Relaxed structures: Sr2Pt2Sn

In Sr2Pt2Sn, one Sr atom in 12 was replaced by Ca or Zr. All runs used one cell of 30 atoms, in which the atoms and the lattice relaxed.

Sr2Pt2Sn (P-1), relaxed in r2SCAN:
{"group": "P-1", "cell": {"a": 5.906, "b": 5.907, "c": 8.442, "alpha": 78.97, "beta": 79.0, "gamma": 60.81}, "sites": [["Pt", "2i", 0.2307, 0.5004, 0.9986], ["Pt", "2i", 0.4993, 0.7697, 0.501], ["Sn", "2i", 0.3722, 0.6276, 0.2501], ["Sr", "2i", 0.0106, 0.2878, 0.3518], ["Sr", "2i", 0.2876, 0.0107, 0.8518]]}

Sr2Pt2Sn (P-1), relaxed in PBEsol:
{"group": "P-1", "cell": {"a": 5.839, "b": 5.84, "c": 8.383, "alpha": 78.94, "beta": 78.96, "gamma": 60.99}, "sites": [["Pt", "2i", 0.2305, 0.5006, 0.9991], ["Pt", "2i", 0.4992, 0.7698, 0.5006], ["Sn", "2i", 0.3695, 0.6303, 0.2501], ["Sr", "2i", 0.0095, 0.2882, 0.352], ["Sr", "2i", 0.288, 0.0097, 0.8519]]}

Sr2Pt2Sn (P-1), relaxed in HSE06:
{"group": "P-1", "cell": {"a": 5.893, "b": 5.893, "c": 8.484, "alpha": 79.14, "beta": 79.15, "gamma": 61.09}, "sites": [["Pt", "2i", 0.2332, 0.5025, 0.0005], ["Pt", "2i", 0.4973, 0.7668, 0.4994], ["Sn", "2i", 0.3783, 0.6217, 0.25], ["Sr", "2i", 0.0136, 0.2866, 0.3513], ["Sr", "2i", 0.2865, 0.0135, 0.8513]]}

Ca substituting for Sr in Sr2Pt2Sn (P-1), 1 in 12, relaxed in r2SCAN:
30
Lattice="-3.207 2.9777 -8.2207 10.1675 0.0126 0.0048 5.0725 -8.9279 0.0063" pbc="T T T"
Pt 10.709 -3.792 -8.193
Pt 3.244 -2.209 -8.213
Pt 5.577 -0.796 -8.202
Pt 0.469 2.213 -8.202
Ca 3.127 -5.107 -6.966
Sr 8.195 -2.138 -7.001
Sr 3.107 0.831 -7.004
Sn 6.47 -5.167 -6.165
Sn 1.411 -2.235 -6.162
Sn 6.487 0.794 -6.164
Sr 9.871 -5.124 -5.33
Sr 4.78 -2.153 -5.324
Sr -0.314 0.841 -5.343
Pt 7.372 -6.748 -4.123
Pt 4.635 -5.155 -4.119
Pt 2.301 -3.8 -4.13
Pt 9.734 -2.161 -4.095
Pt 7.388 -0.788 -4.119
Pt 4.657 0.807 -4.1
Sr 12.332 -6.772 -2.876
Sr 7.26 -3.795 -2.886
Sr 2.169 -0.816 -2.897
Sn 5.547 -6.719 -2.055
Sn 10.643 -3.72 -2.039
Sn 5.544 -0.764 -2.044
Sr 8.91 -6.778 -1.202
Sr 3.84 -3.797 -1.21
Sr 8.939 -0.803 -1.202
Pt 11.537 -8.109 0
Pt 1.348 -2.125 0

Ca substituting for Sr in Sr2Pt2Sn (P-1), 1 in 12, relaxed in PBEsol:
30
Lattice="-3.1587 2.9516 -8.1557 10.0454 0.0119 -0.0075 5.0121 -8.8517 -0.0008" pbc="T T T"
Pt 3.216 -2.189 -8.153
Pt 5.521 -0.79 -8.152
Pt 10.588 -3.762 -8.147
Pt 0.477 2.191 -8.147
Sr 8.102 -2.115 -6.96
Sr 3.075 0.827 -6.957
Ca 3.093 -5.06 -6.924
Sn 6.401 -5.108 -6.128
Sn 1.401 -2.196 -6.117
Sn 6.417 0.802 -6.126
Sr 9.762 -5.075 -5.301
Sr 4.731 -2.13 -5.29
Sr -0.301 0.837 -5.302
Pt 7.291 -6.692 -4.099
Pt 4.585 -5.112 -4.096
Pt 2.278 -3.768 -4.099
Pt 9.621 -2.143 -4.08
Pt 7.302 -0.782 -4.093
Pt 4.606 0.801 -4.077
Sr 12.186 -6.719 -2.87
Sr 7.173 -3.769 -2.875
Sr 2.145 -0.816 -2.88
Sn 5.484 -6.679 -2.046
Sn 10.516 -3.706 -2.038
Sn 5.481 -0.773 -2.035
Sr 8.809 -6.724 -1.205
Sr 3.798 -3.771 -1.204
Sr 8.835 -0.803 -1.204
Pt 11.398 -8.039 -0.01
Pt 1.334 -2.109 -0.001

Ca substituting for Sr in Sr2Pt2Sn (P-1), 1 in 12, relaxed in HSE06:
30
Lattice="-3.2003 2.9857 -8.2665 10.1331 0.0114 0.0095 5.0564 -8.9449 0.011" pbc="T T T"
Pt 8.269 -5.143 -8.245
Pt 10.691 -3.797 -8.246
Pt 3.208 -2.208 -8.243
Pt -1.881 0.857 -8.249
Ca 3.122 -5.132 -6.992
Sr 8.172 -2.152 -7.03
Sr 3.102 0.823 -7.035
Sn 6.445 -5.21 -6.194
Sn 1.404 -2.274 -6.195
Sn 6.461 0.762 -6.193
Sr 9.828 -5.146 -5.358
Sr 4.755 -2.166 -5.354
Sr -0.322 0.832 -5.374
Pt 7.317 -6.756 -4.126
Pt 4.64 -5.164 -4.148
Pt 2.264 -3.804 -4.133
Pt 9.727 -2.168 -4.126
Pt 7.336 -0.788 -4.124
Pt 4.665 0.807 -4.133
Sr 12.294 -6.774 -2.879
Sr 7.243 -3.792 -2.894
Sr 2.168 -0.805 -2.906
Sn 5.527 -6.695 -2.061
Sn 5.525 -0.732 -2.054
Sn 10.608 -3.692 -2.043
Sr 8.87 -6.782 -1.206
Sr 3.82 -3.794 -1.217
Sr 8.901 -0.794 -1.209
Pt 8.784 -3.777 0.008
Pt 3.694 -0.769 0.002

Zr substituting for Sr in Sr2Pt2Sn (P-1), 1 in 12, relaxed in r2SCAN:
30
Lattice="-3.1482 2.9365 -8.1756 10.1442 0.0671 -0.0383 5.0122 -8.8258 -0.0143" pbc="T T T"
Pt 5.568 -0.776 -8.175
Pt 10.834 -3.825 -8.139
Pt 3.331 -2.391 -8.111
Pt -1.869 0.989 -8.145
Pt 0.399 2.352 -8.137
Sr 8.189 -2.054 -7.019
Sr 3.119 0.847 -7.002
Zr 3.188 -4.96 -6.863
Sn 6.46 -4.995 -6.189
Sn 1.404 -2.17 -6.151
Sn 6.492 0.894 -6.155
Sr 9.84 -5.029 -5.353
Sr -0.292 0.821 -5.351
Sr 4.791 -2.089 -5.288
Pt 4.575 -5.136 -4.254
Pt 7.312 -6.64 -4.174
Pt 2.262 -3.805 -4.214
Pt 9.71 -2.113 -4.104
Pt 7.375 -0.74 -4.136
Pt 4.667 0.82 -4.103
Sr 12.285 -6.674 -2.903
Sr 7.25 -3.743 -2.894
Sr 2.156 -0.791 -2.902
Sn 5.499 -6.669 -2.117
Sn 10.655 -3.642 -2.043
Sn 5.506 -0.773 -2.036
Sr 8.886 -6.671 -1.276
Sr 3.806 -3.761 -1.231
Sr 8.911 -0.769 -1.249
Pt 11.515 -7.967 -0.061

Zr substituting for Sr in Sr2Pt2Sn (P-1), 1 in 12, relaxed in PBEsol:
30
Lattice="-3.1013 2.9079 -8.1103 10.0182 0.0586 -0.0504 4.9569 -8.7455 -0.0236" pbc="T T T"
Pt 10.709 -3.81 -8.087
Pt 3.304 -2.36 -8.055
Pt 5.517 -0.769 -8.124
Pt -1.831 0.98 -8.087
Pt 0.426 2.316 -8.097
Sr 8.096 -2.033 -6.978
Sr 3.085 0.837 -6.953
Zr 3.142 -4.933 -6.841
Sn 6.384 -4.939 -6.156
Sn 1.396 -2.134 -6.105
Sn 6.422 0.91 -6.118
Sr 9.724 -4.984 -5.32
Sr 4.739 -2.074 -5.257
Sr -0.278 0.817 -5.31
Pt 7.231 -6.585 -4.151
Pt 4.529 -5.096 -4.219
Pt 2.243 -3.773 -4.179
Pt 9.593 -2.1 -4.092
Pt 7.284 -0.737 -4.113
Pt 4.612 0.811 -4.082
Sr 12.141 -6.623 -2.893
Sr 7.159 -3.72 -2.881
Sr 2.135 -0.795 -2.89
Sn 5.443 -6.637 -2.099
Sn 10.529 -3.628 -2.043
Sn 5.443 -0.781 -2.028
Sr 8.786 -6.613 -1.283
Sr 8.799 -0.777 -1.259
Sr 3.773 -3.737 -1.222
Pt 11.369 -7.902 -0.065

Zr substituting for Sr in Sr2Pt2Sn (P-1), 1 in 12, relaxed in HSE06:
30
Lattice="-3.137 2.9533 -8.2352 10.1082 0.0669 -0.0388 4.9947 -8.8236 0.0044" pbc="T T T"
Pt 5.6 -0.755 -8.252
Pt 10.816 -3.799 -8.214
Pt 0.437 2.386 -8.23
Pt 3.307 -2.387 -8.143
Pt -1.906 1.077 -8.135
Sr 8.176 -2.055 -7.057
Sr 3.114 0.837 -7.038
Zr 3.251 -4.968 -6.936
Sn 6.437 -5.006 -6.217
Sn 1.415 -2.221 -6.172
Sn 6.45 0.853 -6.186
Sr 9.809 -5.033 -5.401
Sr -0.302 0.82 -5.385
Sr 4.763 -2.096 -5.313
Pt 4.56 -5.127 -4.297
Pt 7.253 -6.622 -4.185
Pt 2.217 -3.8 -4.174
Pt 9.702 -2.11 -4.139
Pt 7.32 -0.739 -4.146
Pt 4.674 0.826 -4.144
Sr 12.245 -6.664 -2.898
Sr 7.237 -3.731 -2.911
Sr 2.148 -0.763 -2.91
Sn 5.478 -6.629 -2.124
Sn 5.48 -0.745 -2.055
Sn 10.622 -3.581 -2.036
Sr 8.849 -6.65 -1.293
Sr 8.856 -0.751 -1.259
Sr 3.78 -3.741 -1.234
Pt 11.427 -7.971 -0.03
